Relaxed structures from a DFT study of C on Ge's site at the extrinsic stacking fault on (111) in Ge (Fd-3m)

They can include metastable forms, forms that only their symmetry keeps from distorting, and reference structures, such as a clean host or a free molecule. Many lattices were held, and may come from another functional. Learned potentials proposed many of the starting structures, and made any amorphous part.

A periodic cell with the fault and a point defect at one site (1 C and 167 Ge atoms), relaxed in r2SCAN:
168
Lattice="12.0491 -6.9566 0 0 13.9131 0 0 0 22.9983" pbc="T T T"
Ge 0.003 0 2.448
Ge 4.018 -0.006 2.43
Ge 8.032 0 2.448
Ge 2.005 3.48 2.43
Ge 6.03 3.48 2.429
Ge 4.017 6.953 2.449
Ge 6.026 -3.471 2.455
Ge 10.049 -3.484 2.455
Ge 10.035 3.473 2.455
Ge 0.009 6.952 2.455
Ge 8.026 6.952 2.455
Ge 2.009 10.443 2.455
Ge 4.018 2.318 3.212
Ge 8.035 -4.639 3.27
Ge 10.043 -1.16 3.265
Ge 2.013 -1.145 3.284
Ge 6.023 -1.146 3.283
Ge 0.016 2.314 3.284
Ge 8.02 2.314 3.283
Ge 2.02 5.787 3.284
Ge 6.015 5.786 3.284
Ge 10.042 5.796 3.264
Ge 0.002 9.275 3.27
Ge 4.018 9.275 3.265
Ge 8.033 -4.639 5.732
Ge 10.037 -1.157 5.723
Ge 4.016 2.318 5.654
Ge 10.046 5.799 5.722
Ge 0.001 9.275 5.732
Ge 4.017 9.269 5.723
Ge 2.021 -1.134 5.756
Ge 6.014 -1.134 5.755
Ge 0.029 2.315 5.756
Ge 8.005 2.315 5.755
Ge 2.026 5.773 5.756
Ge 6.008 5.773 5.756
Ge 10.055 -5.794 6.545
Ge 8.025 -2.31 6.545
Ge 10.03 1.163 6.546
Ge 2.013 8.103 6.545
Ge 6.022 8.103 6.546
Ge 0.011 11.603 6.545
Ge 12.044 -2.315 6.553
Ge 2.07 1.194 6.613
Ge 5.965 1.194 6.612
Ge 4.018 4.567 6.613
Ge 8.041 4.641 6.552
Ge 4.018 11.587 6.552
Ge 10.101 -5.784 9.022
Ge 7.992 -2.276 9.022
Ge 12.038 -2.312 9.031
Ge 9.983 1.173 9.023
Ge 8.045 4.644 9.03
Ge 2.026 8.058 9.022
Ge 6.007 8.057 9.023
Ge 0.042 11.638 9.022
Ge 4.017 11.58 9.03
Ge 2.293 1.323 9.133
Ge 5.741 1.323 9.132
Ge 4.017 4.307 9.134
Ge 8.032 -4.639 9.835
Ge 10.026 -1.152 9.845
Ge 2.069 -1.083 9.846
Ge 5.964 -1.083 9.845
Ge 0.097 2.332 9.846
C 4.015 2.316 9.839
Ge 7.934 2.332 9.845
Ge 2.046 5.705 9.846
Ge 5.987 5.704 9.846
Ge 10.056 5.805 9.846
Ge 0 9.275 9.835
Ge 4.016 9.257 9.846
Ge 4.016 2.319 11.948
Ge 8.034 -4.638 12.29
Ge 2.015 -1.164 12.291
Ge 6.019 -1.163 12.29
Ge 10.034 -1.155 12.295
Ge 0 2.326 12.291
Ge 8.034 2.326 12.29
Ge 2.003 5.794 12.291
Ge 6.032 5.794 12.291
Ge 10.049 5.801 12.296
Ge 0.002 9.276 12.29
Ge 4.017 9.266 12.296
Ge 4.016 0.05 13.023
Ge 2.051 3.453 13.024
Ge 5.981 3.453 13.023
Ge 10.038 -3.475 13.112
Ge 0.007 0.004 13.109
Ge 8.025 0.004 13.109
Ge 12.045 0 13.112
Ge 10.044 3.481 13.112
Ge 4.016 6.947 13.109
Ge 8.037 6.957 13.112
Ge 2.011 10.43 13.112
Ge 6.023 10.431 13.111
Ge 4.016 0.034 15.533
Ge 2.037 3.46 15.534
Ge 5.993 3.46 15.533
Ge 6.024 -3.477 15.591
Ge 10.042 -3.48 15.592
Ge 8.033 -0.001 15.587
Ge 10.039 3.476 15.591
Ge 0.001 6.955 15.592
Ge 4.016 6.956 15.588
Ge 8.031 6.954 15.592
Ge 2.009 10.436 15.592
Ge -0.001 13.912 15.587
Ge 8.033 -4.639 16.418
Ge 10.041 -1.16 16.414
Ge 2.021 -1.149 16.391
Ge 6.013 -1.149 16.39
Ge 0.016 2.323 16.391
Ge 4.016 2.318 16.42
Ge 8.017 2.324 16.39
Ge 2.012 5.781 16.391
Ge 6.021 5.78 16.391
Ge 10.041 5.796 16.414
Ge 0.001 9.275 16.418
Ge 4.017 9.275 16.415
Ge 8.033 -4.639 18.877
Ge 2.016 -1.157 18.859
Ge 6.017 -1.157 18.859
Ge 10.038 -1.159 18.873
Ge 0.006 2.323 18.86
Ge 4.016 2.318 18.879
Ge 8.026 2.322 18.859
Ge 2.007 5.788 18.86
Ge 6.025 5.788 18.859
Ge 10.043 5.797 18.873
Ge 0 9.274 18.877
Ge 4.017 9.272 18.874
Ge 10.046 -5.795 19.692
Ge 8.028 -2.317 19.691
Ge 12.048 -2.319 19.691
Ge 2.008 1.158 19.691
Ge 6.026 1.158 19.69
Ge 10.036 1.162 19.691
Ge 4.017 4.638 19.691
Ge 8.035 4.638 19.69
Ge 2.009 8.11 19.692
Ge 6.025 8.109 19.692
Ge 0.006 11.597 19.691
Ge 4.017 11.592 19.69
Ge 10.043 -5.798 22.159
Ge 8.033 -2.319 22.159
Ge 12.048 -2.318 22.153
Ge 2.008 1.158 22.153
Ge 6.027 1.157 22.152
Ge 10.041 1.159 22.158
Ge 4.017 4.638 22.153
Ge 8.036 4.638 22.152
Ge 2.009 8.114 22.159
Ge 6.025 8.114 22.159
Ge 0.002 11.594 22.159
Ge 4.017 11.591 22.152
Ge 6.026 -3.477 22.985
Ge 10.045 -3.48 22.986
Ge 0.003 0 22.983
Ge 4.018 -0.005 22.969
Ge 8.033 0 22.982
Ge 2.006 3.48 22.97
Ge 6.029 3.479 22.968
Ge 10.04 3.476 22.985
Ge 0.003 6.955 22.985
Ge 4.018 6.954 22.983
Ge 8.032 6.954 22.985
Ge 2.01 10.437 22.986

A periodic cell with the fault and a point defect at one site (1 C and 167 Ge atoms), relaxed in r2SCAN:
168
Lattice="12.0491 -6.9566 0 0 13.9131 0 0 0 22.9983" pbc="T T T"
Ge 10.055 -3.487 0.007
Ge 6.011 3.47 0.009
Ge 2.008 10.45 0.008
Ge 6.029 -3.481 2.437
Ge 8.037 -0.003 2.437
Ge 10.036 3.475 2.438
Ge 0 6.962 2.437
Ge 4.016 6.962 2.438
Ge 8.028 6.954 2.438
Ge 10.064 -3.492 2.48
Ge 0.003 0.002 2.456
Ge 4.012 0.002 2.457
Ge 2.008 3.474 2.456
Ge 6.001 3.464 2.481
Ge 2.008 10.462 2.48
Ge 6.028 -1.161 3.252
Ge 10.046 -1.16 3.263
Ge 2.008 -1.122 3.326
Ge 0.033 2.3 3.325
Ge 3.984 2.3 3.326
Ge 8.03 2.315 3.264
Ge 2.008 5.801 3.253
Ge 6.02 5.796 3.264
Ge 10.038 5.795 3.253
Ge -0.001 9.28 3.264
Ge 4.019 9.28 3.263
Ge 8.037 9.272 3.263
Ge 6.025 -1.16 5.708
Ge 10.043 -1.158 5.72
Ge 8.033 2.316 5.721
Ge 12.048 2.32 5.721
Ge 2.008 5.799 5.709
Ge 6.023 5.798 5.721
Ge 10.039 5.796 5.709
Ge 4.019 9.277 5.721
Ge 8.033 9.274 5.721
Ge 2.008 -1.112 5.813
Ge 0.04 2.296 5.813
Ge 3.976 2.295 5.814
Ge 4.022 -2.316 6.541
Ge 8.034 -2.318 6.536
Ge 6.025 1.153 6.541
Ge 10.042 1.16 6.54
Ge 0.006 4.642 6.54
Ge 4.012 4.642 6.54
Ge 8.032 4.637 6.536
Ge 12.044 4.641 6.54
Ge 2.009 8.118 6.536
Ge 6.025 8.116 6.54
Ge 10.041 8.11 6.54
Ge 2.008 1.16 6.895
Ge 10.141 -5.816 9.012
Ge 8.049 -2.328 9.016
Ge 3.984 -2.224 9.013
Ge 5.925 1.14 9.013
C 2.009 1.16 9.034
Ge 10.042 1.16 9.018
Ge 0.067 4.561 9.012
Ge 3.95 4.56 9.012
Ge 8.017 4.628 9.016
Ge 2.009 8.134 9.016
Ge 6.025 8.115 9.018
Ge 0.034 11.69 9.013
Ge 2.008 -0.831 9.73
Ge 0.284 2.154 9.729
Ge 3.731 2.153 9.729
Ge 8.091 -4.657 9.831
Ge 6.037 -1.168 9.838
Ge 10.086 -1.202 9.831
Ge 7.973 2.299 9.832
Ge 2.008 5.811 9.837
Ge 5.978 5.754 9.832
Ge 10.028 5.789 9.837
Ge 0.013 9.335 9.831
Ge 4.003 9.335 9.832
Ge 2.01 -1.091 12.22
Ge 0.061 2.284 12.219
Ge 3.959 2.284 12.219
Ge 8.044 -4.644 12.282
Ge 6.023 -1.158 12.29
Ge 10.053 -1.165 12.282
Ge 8.025 2.312 12.283
Ge 2.01 5.793 12.29
Ge 6.016 5.792 12.283
Ge 10.045 5.798 12.29
Ge 0.001 9.286 12.283
Ge 4.018 9.287 12.283
Ge 6.034 -3.477 13.107
Ge 10.081 -3.502 13.052
Ge 0.004 0.001 13.12
Ge 4.014 0.002 13.121
Ge 8.036 -0.01 13.107
Ge 2.009 3.473 13.12
Ge 5.987 3.455 13.053
Ge 10.033 3.479 13.107
Ge 8.031 6.948 13.107
Ge 0.007 6.962 13.106
Ge 4.011 6.962 13.107
Ge 2.009 10.479 13.053
Ge 6.032 -3.48 15.589
Ge 10.064 -3.492 15.553
Ge 4.018 -0.002 15.601
Ge 8.038 -0.006 15.589
Ge 2.009 3.478 15.6
Ge 6.004 3.465 15.553
Ge 10.036 3.476 15.589
Ge 0.004 6.961 15.589
Ge 4.016 6.962 15.589
Ge 8.03 6.95 15.589
Ge 2.009 10.458 15.553
Ge 0 13.911 15.6
Ge 8.048 -4.638 16.4
Ge 2.01 -1.156 16.421
Ge 6.031 -1.162 16.419
Ge 10.049 -1.172 16.399
Ge 0.005 2.316 16.421
Ge 4.014 2.316 16.422
Ge 8.021 2.318 16.4
Ge 2.011 5.801 16.419
Ge 6.02 5.785 16.4
Ge 10.038 5.794 16.419
Ge 0.009 9.285 16.4
Ge 4.012 9.286 16.4
Ge 8.041 -4.638 18.865
Ge 6.029 -1.163 18.883
Ge 10.045 -1.168 18.865
Ge 0 2.317 18.881
Ge 4.017 2.318 18.882
Ge 8.025 2.318 18.866
Ge 2.009 5.801 18.883
Ge 6.022 5.789 18.866
Ge 10.037 5.793 18.884
Ge 0.005 9.28 18.866
Ge 4.012 9.28 18.866
Ge 2.008 12.752 18.881
Ge 10.043 -5.799 19.702
Ge 4.017 -2.318 19.702
Ge 8.042 -2.324 19.701
Ge 2.009 1.159 19.7
Ge 6.025 1.158 19.702
Ge 10.042 1.158 19.675
Ge 0.002 4.636 19.701
Ge 4.016 4.636 19.702
Ge 8.026 4.632 19.702
Ge 2.01 8.124 19.702
Ge 6.026 8.115 19.676
Ge 0.001 11.594 19.702
Ge 10.04 1.159 22.142
Ge 6.024 8.115 22.142
Ge 4.016 -2.317 22.165
Ge 8.044 -2.326 22.168
Ge 2.008 1.159 22.161
Ge 6.022 1.157 22.166
Ge 0.002 4.636 22.165
Ge 4.014 4.636 22.166
Ge 8.021 4.63 22.169
Ge 2.008 8.128 22.168
Ge 10.042 8.113 22.165
Ge -0.001 11.595 22.166
Ge 0.003 0.001 22.989
Ge 4.013 0.001 22.99
Ge 8.037 -0.002 22.975
Ge 2.008 3.474 22.99
Ge 10.038 3.474 22.976
Ge -0.001 6.96 22.974
Ge 4.018 6.96 22.976
Ge 8.029 6.955 22.976
Ge 6.028 10.431 22.975

A periodic cell with the fault and a point defect at one site (1 C and 167 Ge atoms), relaxed in r2SCAN:
168
Lattice="12.0491 -6.9566 0 0 13.9131 0 0 0 22.9983" pbc="T T T"
Ge 10.064 -3.491 0.021
Ge 6.003 3.465 0.022
Ge 2.009 10.461 0.021
Ge 6.032 -3.479 2.446
Ge 0.005 0.002 2.437
Ge 4.012 0.003 2.438
Ge 8.037 -0.007 2.446
Ge 2.009 3.473 2.438
Ge 10.034 3.478 2.446
Ge 0.004 6.963 2.445
Ge 4.014 6.963 2.446
Ge 8.029 6.951 2.446
Ge 10.08 -3.501 2.501
Ge 5.987 3.456 2.501
Ge 2.008 10.479 2.5
Ge 8.043 -4.643 3.268
Ge 6.023 -1.158 3.258
Ge 10.052 -1.165 3.268
Ge 2.009 -1.091 3.335
Ge 0.06 2.285 3.335
Ge 3.959 2.285 3.336
Ge 8.024 2.313 3.268
Ge 2.009 5.795 3.258
Ge 6.016 5.793 3.268
Ge 10.044 5.798 3.258
Ge 0.001 9.286 3.268
Ge 4.018 9.287 3.268
Ge 8.092 -4.656 5.723
Ge 6.037 -1.167 5.715
Ge 10.086 -1.202 5.723
Ge 7.973 2.3 5.723
Ge 2.008 5.811 5.715
Ge 5.979 5.755 5.723
Ge 10.028 5.789 5.715
Ge 0.014 9.335 5.723
Ge 4.003 9.335 5.723
Ge 2.008 -0.832 5.828
Ge 0.285 2.154 5.829
Ge 3.731 2.154 5.829
Ge 10.141 -5.816 6.543
Ge 8.049 -2.327 6.54
Ge 3.984 -2.224 6.543
Ge 5.926 1.14 6.543
C 2.01 1.159 6.525
Ge 10.041 1.16 6.537
Ge 0.067 4.562 6.543
Ge 3.951 4.561 6.543
Ge 8.017 4.629 6.54
Ge 2.009 8.134 6.539
Ge 6.026 8.116 6.537
Ge 0.033 11.69 6.543
Ge 2.009 1.159 8.664
Ge 4.022 -2.317 9.015
Ge 8.034 -2.319 9.019
Ge 6.025 1.153 9.015
Ge 10.042 1.159 9.014
Ge 0.005 4.641 9.015
Ge 4.012 4.641 9.015
Ge 8.032 4.637 9.02
Ge 12.044 4.64 9.015
Ge 2.009 8.116 9.019
Ge 6.025 8.116 9.014
Ge 10.041 8.11 9.015
Ge 2.007 -1.114 9.744
Ge 0.04 2.295 9.744
Ge 3.976 2.295 9.744
Ge 6.024 -1.161 9.844
Ge 10.042 -1.159 9.834
Ge 8.033 2.316 9.834
Ge 12.047 2.319 9.833
Ge 2.008 5.797 9.844
Ge 6.023 5.798 9.834
Ge 10.04 5.796 9.844
Ge 4.018 9.275 9.834
Ge 8.032 9.273 9.834
Ge 2.01 -1.121 12.229
Ge 0.034 2.3 12.229
Ge 3.985 2.3 12.229
Ge 6.028 -1.161 12.294
Ge 10.047 -1.16 12.287
Ge 8.031 2.315 12.287
Ge 2.009 5.799 12.294
Ge 6.021 5.796 12.287
Ge 10.04 5.796 12.294
Ge 0 9.28 12.287
Ge 4.019 9.28 12.287
Ge 8.037 9.271 12.287
Ge 6.029 -3.479 13.114
Ge 10.065 -3.493 13.074
Ge 0.003 0.001 13.101
Ge 4.014 0.001 13.102
Ge 8.035 -0.004 13.114
Ge 2.009 3.474 13.102
Ge 6.002 3.464 13.073
Ge 10.037 3.477 13.114
Ge 0.003 6.96 13.114
Ge 4.015 6.96 13.114
Ge 8.031 6.952 13.114
Ge 2.009 10.462 13.073
Ge 6.028 -3.48 15.596
Ge 10.053 -3.486 15.568
Ge 0.002 0 15.589
Ge 4.015 0 15.589
Ge 8.035 -0.003 15.595
Ge 2.009 3.475 15.589
Ge 6.013 3.47 15.567
Ge 10.039 3.477 15.595
Ge 0.001 6.959 15.595
Ge 4.016 6.958 15.595
Ge 8.031 6.954 15.595
Ge 2.009 10.448 15.567
Ge 8.042 -4.637 16.41
Ge 2.009 -1.157 16.416
Ge 6.027 -1.16 16.421
Ge 10.045 -1.168 16.41
Ge 0.003 2.317 16.416
Ge 4.016 2.317 16.416
Ge 8.026 2.32 16.409
Ge 2.009 5.797 16.421
Ge 6.023 5.789 16.41
Ge 10.041 5.796 16.42
Ge 0.007 9.281 16.409
Ge 4.012 9.281 16.41
Ge 8.037 -4.637 18.873
Ge 2.008 -1.161 18.878
Ge 6.028 -1.162 18.887
Ge 10.042 -1.165 18.873
Ge 0 2.318 18.878
Ge 4.017 2.318 18.878
Ge 8.029 2.319 18.873
Ge 2.008 5.8 18.887
Ge 6.023 5.792 18.873
Ge 10.037 5.794 18.887
Ge 0.003 9.278 18.873
Ge 4.013 9.278 18.873
Ge 10.041 -5.797 19.702
Ge 4.017 -2.32 19.702
Ge 8.042 -2.324 19.711
Ge 2.009 1.159 19.695
Ge 6.026 1.16 19.702
Ge 10.042 1.159 19.687
Ge 0 4.637 19.702
Ge 4.018 4.637 19.702
Ge 8.025 4.633 19.711
Ge 2.009 8.125 19.71
Ge 6.025 8.115 19.687
Ge 0.001 11.593 19.702
Ge 4.018 -2.319 22.165
Ge 8.05 -2.329 22.18
Ge 2.009 1.159 22.156
Ge 6.026 1.157 22.165
Ge 10.041 1.159 22.152
Ge 0.002 4.638 22.165
Ge 4.016 4.639 22.165
Ge 8.016 4.628 22.18
Ge 12.047 4.637 22.165
Ge 2.009 8.135 22.18
Ge 6.025 8.116 22.152
Ge 10.04 8.114 22.165
Ge 6.03 -3.481 22.982
Ge 0.001 0 22.976
Ge 4.017 0 22.978
Ge 8.039 -0.003 22.983
Ge 2.009 3.478 22.978
Ge 10.036 3.475 22.983
Ge 0.001 6.962 22.982
Ge 4.017 6.962 22.983
Ge 8.028 6.953 22.983

A periodic cell with the fault and a point defect at one site (1 C and 167 Ge atoms), relaxed in r2SCAN:
168
Lattice="12.0491 -6.9566 0 0 13.9131 0 0 0 22.9983" pbc="T T T"
Ge 4.017 0.039 0.043
Ge 2.042 3.46 0.043
Ge 5.992 3.459 0.043
Ge 10.039 -3.477 2.443
Ge 0.008 0.004 2.441
Ge 8.025 0.004 2.441
Ge 12.047 0.003 2.443
Ge 10.045 3.479 2.443
Ge 4.016 6.948 2.441
Ge 8.036 6.959 2.443
Ge 2.008 10.432 2.443
Ge 6.026 10.432 2.443
Ge 4.017 0.052 2.53
Ge 2.053 3.453 2.531
Ge 5.981 3.453 2.53
Ge 8.034 -4.637 3.265
Ge 2.015 -1.161 3.259
Ge 6.019 -1.162 3.259
Ge 10.035 -1.155 3.251
Ge 0.002 2.326 3.259
Ge 8.033 2.326 3.259
Ge 2.003 5.794 3.259
Ge 6.031 5.794 3.259
Ge 10.049 5.802 3.252
Ge 0.001 9.276 3.265
Ge 4.018 9.268 3.252
Ge 4.018 2.32 3.608
Ge 8.033 -4.638 5.722
Ge 10.026 -1.151 5.707
Ge 2.069 -1.081 5.708
Ge 5.965 -1.081 5.708
Ge 0.098 2.332 5.708
C 4.016 2.317 5.716
Ge 7.934 2.332 5.708
Ge 2.047 5.706 5.709
Ge 5.987 5.705 5.708
Ge 10.057 5.806 5.707
Ge 0 9.275 5.722
Ge 4.016 9.258 5.707
Ge 2.294 1.324 6.423
Ge 5.741 1.324 6.423
Ge 4.018 4.308 6.423
Ge 10.102 -5.784 6.533
Ge 7.993 -2.274 6.533
Ge 12.039 -2.311 6.525
Ge 9.982 1.173 6.533
Ge 8.046 4.645 6.525
Ge 2.027 8.059 6.533
Ge 6.007 8.058 6.532
Ge 0.042 11.64 6.533
Ge 4.018 11.581 6.525
Ge 2.069 1.194 8.942
Ge 5.964 1.194 8.943
Ge 4.017 4.567 8.942
Ge 10.054 -5.794 9.01
Ge 8.024 -2.31 9.01
Ge 12.043 -2.315 9.004
Ge 10.029 1.162 9.01
Ge 8.04 4.641 9.003
Ge 2.013 8.103 9.01
Ge 6.021 8.103 9.01
Ge 0.01 11.604 9.01
Ge 4.017 11.587 9.004
Ge 8.032 -4.638 9.822
Ge 10.036 -1.157 9.832
Ge 2.019 -1.133 9.8
Ge 6.013 -1.133 9.799
Ge 0.028 2.315 9.799
Ge 8.004 2.314 9.799
Ge 2.026 5.774 9.799
Ge 6.006 5.773 9.798
Ge 10.045 5.799 9.833
Ge 0 9.275 9.821
Ge 4.016 9.269 9.833
Ge 4.016 2.318 9.899
Ge 8.034 -4.638 12.279
Ge 10.043 -1.16 12.287
Ge 2.011 -1.143 12.267
Ge 6.024 -1.144 12.267
Ge 0.016 2.313 12.267
Ge 4.018 2.319 12.337
Ge 8.019 2.312 12.267
Ge 2.022 5.787 12.267
Ge 6.013 5.787 12.267
Ge 10.041 5.797 12.287
Ge 0.001 9.276 12.279
Ge 4.017 9.276 12.287
Ge 6.026 -3.468 13.096
Ge 10.05 -3.485 13.096
Ge 0.001 0 13.111
Ge 4.017 -0.005 13.123
Ge 8.032 0 13.111
Ge 2.004 3.48 13.123
Ge 6.029 3.48 13.123
Ge 10.032 3.471 13.096
Ge 0.01 6.951 13.096
Ge 4.017 6.955 13.111
Ge 8.023 6.951 13.096
Ge 2.008 10.446 13.096
Ge 6.026 -3.473 15.584
Ge 10.046 -3.482 15.584
Ge 4.017 -0.004 15.603
Ge 8.034 -0.001 15.598
Ge 2.006 3.48 15.603
Ge 6.028 3.479 15.603
Ge 10.037 3.474 15.584
Ge 0.006 6.954 15.584
Ge 4.017 6.958 15.598
Ge 8.028 6.954 15.584
Ge 2.008 10.44 15.584
Ge -0.001 13.912 15.599
Ge 8.034 -4.638 16.407
Ge 2.009 -1.16 16.425
Ge 6.027 -1.159 16.425
Ge 10.049 -1.164 16.417
Ge 0.001 2.318 16.425
Ge 4.017 2.319 16.42
Ge 8.035 2.318 16.425
Ge 2.01 5.798 16.425
Ge 6.025 5.798 16.425
Ge 10.035 5.793 16.417
Ge 0.001 9.275 16.407
Ge 4.017 9.284 16.417
Ge 8.033 -4.638 18.871
Ge 2.007 -1.158 18.887
Ge 6.025 -1.158 18.887
Ge 10.052 -1.166 18.886
Ge 0.001 2.317 18.887
Ge 4.016 2.319 18.88
Ge 8.032 2.317 18.887
Ge 2.01 5.797 18.887
Ge 6.023 5.797 18.887
Ge 10.03 5.791 18.886
Ge 0 9.275 18.871
Ge 4.016 9.288 18.886
Ge 4.017 -2.304 19.726
Ge 8.037 -2.32 19.698
Ge 2.011 1.161 19.708
Ge 6.022 1.161 19.707
Ge 10.044 1.158 19.698
Ge 0.013 4.631 19.726
Ge 4.017 4.635 19.707
Ge 8.021 4.631 19.726
Ge 12.046 4.636 19.698
Ge 2.01 8.12 19.698
Ge 6.024 8.119 19.698
Ge 10.039 8.114 19.698
Ge 4.016 -2.293 22.199
Ge 8.037 -2.319 22.159
Ge 2.012 1.162 22.172
Ge 6.021 1.162 22.171
Ge 10.043 1.156 22.159
Ge 0.022 4.625 22.199
Ge 4.016 4.633 22.171
Ge 8.01 4.624 22.199
Ge 12.045 4.638 22.159
Ge 2.01 8.119 22.159
Ge 6.023 8.119 22.159
Ge 10.039 8.113 22.159
Ge 6.027 -3.475 22.983
Ge 10.043 -3.481 22.984
Ge 0.001 0.001 22.98
Ge 8.032 0.001 22.98
Ge 10.04 3.475 22.984
Ge 0.004 6.958 22.983
Ge 4.017 6.956 22.98
Ge 8.03 6.957 22.984
Ge 2.007 10.438 22.984

A periodic cell with the fault and a point defect at one site (1 C and 167 Ge atoms), relaxed in r2SCAN:
168
Lattice="12.0491 -6.9566 0 0 13.9131 0 0 0 22.9983" pbc="T T T"
Ge 0.001 0 0.328
Ge 10.079 -3.569 2.431
Ge 6.011 -3.472 2.437
C 0 -0.001 2.44
Ge 3.92 0.011 2.431
Ge 8.033 -0.001 2.438
Ge 1.971 3.387 2.431
Ge 6.039 3.485 2.436
Ge 10.1 3.555 2.431
Ge 0 6.939 2.437
Ge 4.017 6.955 2.439
Ge 8.13 6.968 2.431
Ge 1.95 10.511 2.431
Ge 1.727 -0.997 3.141
Ge 0.001 1.993 3.141
Ge 10.323 5.959 3.141
Ge 8.026 -4.634 3.248
Ge 4.026 2.323 3.248
Ge 0.001 9.266 3.248
Ge 10.055 -1.216 3.251
Ge 5.969 -1.144 3.251
Ge 8.076 2.358 3.251
Ge 1.995 5.74 3.251
Ge 6.082 5.813 3.251
Ge 3.976 9.314 3.251
Ge 0 2.248 5.636
Ge 10.101 5.83 5.636
Ge 1.948 12.787 5.636
Ge 8.037 -4.642 5.707
Ge 6.017 -1.155 5.705
Ge 10.04 -1.171 5.705
Ge 4.013 2.315 5.707
Ge 8.042 2.321 5.705
Ge 2.009 5.786 5.705
Ge 6.033 5.801 5.705
Ge 0 9.278 5.706
Ge 4.008 9.278 5.705
Ge 10.046 -5.801 6.538
Ge 3.978 -2.297 6.473
Ge 8.026 -2.323 6.529
Ge 2.005 1.156 6.538
Ge 6.027 1.166 6.529
Ge 10.048 1.153 6.529
Ge 0.001 4.591 6.473
Ge 4.024 4.634 6.529
Ge 8.073 4.659 6.473
Ge 2.003 8.11 6.529
Ge 6.025 8.123 6.529
Ge 0.001 11.598 6.538
Ge 10.043 -5.799 9.018
Ge 3.996 -2.307 8.975
Ge 8.029 -2.319 9.011
Ge 2.008 1.158 9.018
Ge 6.029 1.163 9.011
Ge 10.043 1.154 9.011
Ge 0.001 4.613 8.975
Ge 4.022 4.638 9.011
Ge 8.055 4.649 8.975
Ge 2.007 8.111 9.011
Ge 6.022 8.119 9.011
Ge 0.001 11.595 9.018
Ge 8.032 -4.638 9.835
Ge 2.005 -1.159 9.841
Ge 6.012 -1.162 9.822
Ge 10.049 -1.17 9.823
Ge 0 2.314 9.841
Ge 4.018 2.318 9.835
Ge 8.037 2.329 9.822
Ge 2.001 5.786 9.823
Ge 6.037 5.794 9.822
Ge 10.044 5.798 9.841
Ge 0 9.273 9.835
Ge 4.012 9.286 9.822
Ge 8.035 -4.638 12.292
Ge 2.01 -1.159 12.297
Ge 6.02 -1.162 12.285
Ge 10.048 -1.163 12.285
Ge 0.002 2.32 12.297
Ge 4.017 2.319 12.292
Ge 8.034 2.326 12.285
Ge 2.004 5.794 12.286
Ge 6.032 5.794 12.285
Ge 10.042 5.797 12.297
Ge 0.002 9.277 12.292
Ge 4.018 9.283 12.285
Ge 6.028 -3.48 13.121
Ge 10.041 -3.479 13.121
Ge 0.001 0 13.117
Ge 4.016 0.001 13.121
Ge 8.033 0 13.099
Ge 2.009 3.477 13.121
Ge 6.022 3.477 13.121
Ge 10.043 3.478 13.12
Ge 0.001 6.96 13.121
Ge 4.017 6.957 13.099
Ge 8.034 6.957 13.121
Ge 2.008 10.435 13.12
Ge 6.033 -3.482 15.609
Ge 10.043 -3.479 15.605
Ge 0.001 0 15.6
Ge 4.015 0 15.605
Ge 8.033 0 15.587
Ge 2.007 3.478 15.605
Ge 6.017 3.474 15.609
Ge 10.042 3.481 15.605
Ge 0.001 6.966 15.609
Ge 4.017 6.957 15.587
Ge 8.035 6.956 15.605
Ge 2.009 10.437 15.605
Ge 8.046 -4.643 16.447
Ge 2.007 -1.157 16.431
Ge 6.028 -1.158 16.421
Ge 10.041 -1.156 16.421
Ge 0.001 2.316 16.431
Ge 4.006 2.313 16.447
Ge 8.033 2.318 16.421
Ge 2.011 5.8 16.421
Ge 6.024 5.798 16.421
Ge 10.045 5.8 16.431
Ge 0.001 9.29 16.447
Ge 4.019 9.275 16.421
Ge 8.056 -4.65 18.92
Ge 2.005 -1.157 18.894
Ge 6.027 -1.161 18.882
Ge 10.042 -1.157 18.882
Ge 0 2.315 18.894
Ge 3.994 2.306 18.92
Ge 8.03 2.319 18.882
Ge 2.007 5.8 18.882
Ge 6.023 5.796 18.882
Ge 10.045 5.8 18.894
Ge 0 9.302 18.92
Ge 4.019 9.275 18.881
Ge 4.017 -2.318 19.702
Ge 8.036 -2.318 19.704
Ge 6.024 1.158 19.704
Ge 10.041 1.163 19.704
Ge 0.001 4.638 19.702
Ge 4.014 4.638 19.704
Ge 8.034 4.639 19.702
Ge 2.01 8.119 19.704
Ge 6.027 8.115 19.704
Ge 10.075 -5.816 19.762
Ge 1.976 1.141 19.762
Ge 0.001 11.633 19.762
Ge 10.085 -5.823 22.25
Ge 4.01 -2.315 22.161
Ge 8.03 -2.318 22.162
Ge 1.965 1.134 22.25
Ge 6.028 1.161 22.162
Ge 10.042 1.156 22.162
Ge 0 4.629 22.161
Ge 4.02 4.639 22.162
Ge 8.04 4.642 22.161
Ge 2.008 8.112 22.162
Ge 6.023 8.118 22.162
Ge 0.001 11.644 22.249
Ge 6.019 -3.474 22.976
Ge 10.036 -3.482 22.98
Ge 4.018 0.007 22.98
Ge 8.034 0 22.981
Ge 2.015 3.475 22.98
Ge 6.032 3.482 22.976
Ge 10.048 3.475 22.979
Ge 0.001 6.949 22.976
Ge 4.018 6.957 22.981
Ge 8.034 6.963 22.98
Ge 2.003 10.431 22.979
